Relaxed structures: Fm-3m Co2MnGe(110) on P42/mnm IrO2(100)

2 cells of Co2MnGe(110) on 3 of IrO2(100), with [001] along [01-1]; the film is strained by −3.4% and −3.5% in the plane and +3.8% along its normal. The learned potential PET-MAD placed the film on the substrate, for up to three pairs of terminations. DFT then relaxed up to 6 Å on each side of the interface, with the rest of the substrate held and the rest of the film rigid, and the same atoms of each slab alone.

The interface (24 Co, 12 Ge, 18 Ir, 12 Mn and 36 O atoms), relaxed in r2SCAN+rVV10:
102
Lattice="3.1588 4.4701 0 -6.3177 4.4701 0 0 0 38.4" pbc="T T F"
O -0.002 1.662 6.721
O -3.161 6.132 6.721
O -0.002 6.132 6.721
Ir -1.583 2.199 7.723
Ir -4.742 6.669 7.723
Ir -1.583 6.669 7.723
O -3.162 3.123 8.572
O -0.003 3.123 8.572
O -3.162 7.593 8.572
O -4.738 5.361 9.122
O -1.579 5.361 9.122
O 1.58 5.361 9.122
Ir 0 0.009 9.966
Ir -3.158 4.479 9.966
Ir 0 4.479 9.966
O -4.738 3.613 10.836
O -1.579 3.613 10.836
O 1.58 3.613 10.836
O 0 1.378 11.356
O -3.159 5.848 11.356
O 0 5.848 11.356
Ir -1.579 2.235 12.223
Ir 1.579 2.235 12.223
Ir -1.579 6.705 12.223
O -3.159 3.09 13.078
O 0 3.09 13.078
O -3.159 7.56 13.078
O -4.738 5.325 13.603
O -1.579 5.325 13.603
O 1.579 5.325 13.603
Ir -3.156 4.467 14.46
Ir 0 4.467 14.458
Ir -3.158 8.934 14.456
O -4.736 3.576 15.271
O -1.578 3.586 15.284
O 1.579 3.58 15.275
O -0.001 1.342 15.872
O -3.154 5.811 15.888
O -0.007 5.812 15.883
Ir -1.588 2.245 16.693
Ir 1.58 2.245 16.692
Ir -1.576 6.733 16.705
O -3.157 3.208 17.445
O -0.005 3.188 17.426
O -3.159 7.709 17.416
O 1.561 5.423 18.163
O -4.749 5.474 18.203
O -1.556 5.511 18.308
Ir -0.022 0.044 18.959
Ir 0.041 4.438 18.984
Ir -3.174 4.503 19
O 1.651 3.319 19.577
O -4.792 3.446 19.608
O -1.59 3.366 19.65
Mn -1.542 6.141 20.365
Co -2.261 1.826 21.013
Co -3.867 6.218 21.214
Ge 0.106 1.641 21.346
Co -0.738 3.937 21.311
Mn 1.651 4.014 21.265
Co -5.436 3.915 21.368
Ge -3.096 4.077 21.56
Mn -1.52 2.821 23.31
Co 0.868 2.87 23.335
Ge 0.081 5.095 23.292
Ge -3.089 7.296 23.322
Co -0.722 0.59 23.354
Co -3.905 2.813 23.358
Mn -4.659 5.097 23.36
Co -2.25 5.112 23.414
Co -2.287 1.724 25.384
Ge 0.08 1.731 25.397
Co -5.451 3.964 25.398
Ge -3.08 3.955 25.388
Co -0.714 3.958 25.384
Mn 1.654 3.957 25.398
Co -3.867 6.193 25.399
Mn -1.492 6.202 25.419
Co -0.712 0.609 27.443
Co -3.871 2.844 27.443
Mn -1.502 2.844 27.443
Co 0.867 2.844 27.443
Mn -4.661 5.079 27.443
Co -2.292 5.079 27.443
Ge 0.077 5.079 27.443
Ge -3.081 7.314 27.443
Co -2.292 1.726 29.524
Ge 0.077 1.726 29.524
Co -5.451 3.961 29.524
Ge -3.081 3.961 29.524
Co -0.712 3.961 29.524
Mn 1.657 3.961 29.524
Co -3.871 6.196 29.524
Mn -1.502 6.196 29.524
Co -0.712 0.609 31.604
Co -3.871 2.844 31.604
Mn -1.502 2.844 31.604
Co 0.867 2.844 31.604
Mn -4.661 5.079 31.604
Co -2.292 5.079 31.604
Ge 0.077 5.079 31.604
Ge -3.081 7.314 31.604

The strained slab of Fm-3m Co2MnGe(110) alone (24 Co, 12 Ge and 12 Mn atoms), relaxed in r2SCAN+rVV10:
48
Lattice="3.1588 4.4701 0 -6.3177 4.4701 0 0 0 24" pbc="T T F"
Ge 0.073 1.339 6.876
Co -0.745 3.534 6.931
Ge -3.086 3.574 6.876
Mn 1.652 3.574 6.858
Co -3.903 5.769 6.931
Mn -1.507 5.809 6.858
Co 0.89 5.848 6.931
Co -2.269 8.083 6.931
Co 0.866 2.46 8.95
Co -2.293 4.695 8.95
Ge 0.073 4.691 8.938
Co 2.439 4.687 8.95
Ge -3.086 6.926 8.938
Co -0.72 6.922 8.95
Mn -1.507 2.456 8.961
Mn -4.665 4.691 8.961
Ge 0.073 1.339 10.988
Ge -3.086 3.574 10.988
Co -0.72 3.569 10.999
Mn 1.652 3.574 10.994
Co -3.879 5.804 10.999
Mn -1.507 5.809 10.994
Co 0.866 5.813 10.999
Co -2.293 8.048 10.999
Mn -1.507 2.456 13.04
Co 0.862 2.456 13.04
Mn -4.665 4.691 13.04
Co -2.296 4.691 13.04
Ge 0.073 4.691 13.04
Co 2.442 4.691 13.04
Ge -3.086 6.926 13.04
Co -0.717 6.926 13.04
Ge 0.073 1.339 15.121
Ge -3.086 3.574 15.121
Co -0.717 3.574 15.121
Mn 1.652 3.574 15.121
Co -3.876 5.809 15.121
Mn -1.507 5.809 15.121
Co 0.862 5.809 15.121
Co -2.296 8.044 15.121
Mn -1.507 2.456 17.202
Co 0.862 2.456 17.202
Mn -4.665 4.691 17.202
Co -2.296 4.691 17.202
Ge 0.073 4.691 17.202
Co 2.442 4.691 17.202
Ge -3.086 6.926 17.202
Co -0.717 6.926 17.202
